Relaxed structures: P63/mmc GaS(0001) on P-3m1 SrZn2P2(0001)

4 cells of GaS(0001) on 3 of SrZn2P2(0001), with [2-1-10] along [1-100]; the film is strained by −1.6% and −1.6% in the plane and +1.2% along its normal. The learned potential PET-MAD placed the film on the substrate, for up to three pairs of terminations. DFT then relaxed up to 6 Å on each side of the interface, with the rest of the substrate held and the rest of the film rigid, and the same atoms of each slab alone.

The strained slab of P63/mmc GaS(0001) alone (24 Ga and 24 S atoms), relaxed in r2SCAN+rVV10:
48
Lattice="0 7.0461 0 -6.1021 -3.523 0 0 0 33.6" pbc="T T F"
S -3.052 0.645 6.647
S -0.001 2.407 6.647
S -3.052 4.168 6.647
S -0.001 5.93 6.647
Ga -5.086 -2.879 7.75
Ga -2.035 2.406 7.75
Ga -2.036 -1.117 7.75
Ga -5.086 0.645 7.75
Ga -5.078 -2.878 10.192
Ga -2.027 -1.116 10.192
Ga -5.078 0.645 10.192
Ga -2.027 2.406 10.192
S -6.096 -1.115 11.292
S -3.045 0.646 11.292
S -6.096 2.408 11.292
S -3.045 4.169 11.292
S -5.077 -2.873 14.483
S -2.026 -1.112 14.483
S -5.077 0.65 14.483
S -2.026 2.411 14.483
Ga -6.093 -1.111 15.582
Ga -3.042 0.65 15.582
Ga -6.093 2.412 15.582
Ga -3.042 4.173 15.582
Ga -6.092 -1.113 18.019
Ga -3.041 0.648 18.019
Ga -6.092 2.41 18.019
Ga -3.041 4.171 18.019
S -5.075 -2.874 19.12
S -2.024 -1.113 19.12
S -5.075 0.649 19.12
S -2.024 2.41 19.12
S -6.092 -1.112 22.31
S -3.041 0.649 22.31
S -6.092 2.411 22.31
S -3.041 4.172 22.31
Ga -5.074 -2.874 23.408
Ga -2.023 -1.113 23.408
Ga -5.074 0.649 23.408
Ga -2.023 2.41 23.408
Ga -5.082 -2.875 25.85
Ga -2.031 -1.113 25.85
Ga -5.082 0.648 25.85
Ga -2.031 2.41 25.85
S -6.099 -1.112 26.953
S -3.048 0.649 26.953
S -6.099 2.411 26.953
S -3.048 4.172 26.953
